Relaxed structures: P63/mmc La(0001) on Im-3m Mo(110)

7 cells of La(0001) on 12 of Mo(110), with [1-100] along [001]; the film is strained by +1.8% and −3.0% in the plane and +0.7% along its normal. The learned potential PET-MAD placed the film on the substrate, for up to three pairs of terminations. DFT then relaxed up to 6 Å on each side of the interface, with the rest of the substrate held and the rest of the film rigid, and the same atoms of each slab alone.

The interface (La28Mo72), relaxed in r2SCAN+rVV10:
100
Lattice="3.6359 5.142 0 -12.7258 5.142 0 0 0 35.84" pbc="T T F"
Mo -1.819 1.288 6.786
Mo 0.908 1.288 6.786
Mo -8.182 3.859 6.786
Mo -5.455 3.859 6.786
Mo -2.728 3.859 6.786
Mo -0.001 3.859 6.786
Mo 2.726 3.859 6.786
Mo -9.091 6.43 6.786
Mo -6.364 6.43 6.786
Mo -3.637 6.43 6.786
Mo -0.91 6.43 6.786
Mo -7.273 9.001 6.786
Mo 0 0 8.906
Mo -6.363 2.571 8.906
Mo -3.636 2.571 8.906
Mo -0.909 2.571 8.906
Mo 1.818 2.571 8.906
Mo -9.999 5.142 8.906
Mo -7.272 5.142 8.906
Mo -4.545 5.142 8.906
Mo -1.818 5.142 8.906
Mo 0.909 5.142 8.906
Mo -8.181 7.713 8.906
Mo -5.454 7.713 8.906
Mo -1.818 1.286 11.132
Mo 0.909 1.286 11.132
Mo -8.181 3.857 11.132
Mo -5.454 3.857 11.132
Mo -2.727 3.857 11.132
Mo 0 3.857 11.132
Mo 2.727 3.857 11.132
Mo -9.09 6.428 11.132
Mo -6.363 6.428 11.132
Mo -3.636 6.428 11.132
Mo -0.909 6.428 11.132
Mo -7.272 8.998 11.132
Mo -3.634 2.573 13.362
Mo -0.91 2.565 13.361
Mo 1.816 2.576 13.362
Mo -12.721 5.142 13.362
Mo -10 5.136 13.358
Mo -7.272 5.144 13.362
Mo -4.547 5.14 13.362
Mo -1.818 5.147 13.357
Mo 0.903 5.139 13.358
Mo -8.186 7.71 13.362
Mo -5.45 7.714 13.357
Mo -2.729 7.711 13.355
Mo -1.811 1.286 15.583
Mo -8.185 3.849 15.568
Mo -5.45 3.861 15.582
Mo -2.725 3.851 15.579
Mo -0.003 3.861 15.576
Mo 2.718 3.854 15.58
Mo -11.816 6.42 15.582
Mo -9.094 6.435 15.585
Mo -6.369 6.427 15.579
Mo -3.635 6.431 15.575
Mo -0.915 6.422 15.569
Mo -7.266 8.997 15.578
Mo -3.597 2.591 17.711
Mo -4.557 5.125 17.744
Mo -7.268 5.182 17.709
Mo -0.897 2.511 17.767
Mo 1.798 2.629 17.757
Mo -12.666 5.145 17.753
Mo -9.988 5.082 17.782
Mo 0.85 5.133 17.777
Mo -1.817 5.178 17.779
Mo -8.245 7.702 17.762
Mo -5.421 7.725 17.781
Mo -2.741 7.693 17.78
La -4.281 2.056 20.343
La -7.547 4.377 20.339
La -0.832 3.654 20.419
La 2.501 4.904 20.401
La -3.952 5.983 20.382
La -10.76 6.566 20.409
La -7.191 8.157 20.409
La -2.37 1.602 23.433
La 0.967 3.119 23.429
La -5.53 3.806 23.445
La -8.659 6.049 23.419
La -8.358 9.703 23.432
La -2.156 5.298 23.453
La -5.246 7.488 23.46
La -4.546 1.938 26.451
La -1.17 3.407 26.451
La -7.663 4.142 26.451
La 2.206 4.876 26.451
La -4.287 5.611 26.451
La -10.779 6.345 26.451
La -7.403 7.814 26.451
La -0.256 1.423 29.224
La -3.373 3.626 29.224
La -9.865 4.361 29.224
La 0.004 5.095 29.224
La -6.489 5.83 29.224
La -3.113 7.299 29.224
La -9.606 8.034 29.224

The strained slab of P63/mmc La(0001) alone (La28), relaxed in r2SCAN+rVV10:
28
Lattice="3.6359 5.142 0 -12.7258 5.142 0 0 0 22.4" pbc="T T F"
La -1.361 3.138 6.877
La -7.858 3.848 6.873
La 2.029 4.619 6.88
La -4.477 5.365 6.875
La -10.988 6.07 6.865
La -1.086 6.809 6.867
La -7.567 7.569 6.877
La -2.556 1.37 9.694
La 0.823 2.84 9.685
La -5.672 3.573 9.676
La -2.296 5.04 9.68
La -8.788 5.776 9.661
La -5.409 7.249 9.715
La -8.534 9.45 9.698
La -1.247 3.183 12.761
La -7.74 3.917 12.761
La 2.129 4.652 12.761
La -4.363 5.386 12.761
La -10.856 6.121 12.761
La -0.987 6.855 12.761
La -7.48 7.59 12.761
La -0.333 1.198 15.535
La -3.449 3.402 15.535
La -9.942 4.136 15.535
La -0.073 4.871 15.535
La -6.566 5.605 15.535
La -3.19 7.074 15.535
La -9.682 7.809 15.535
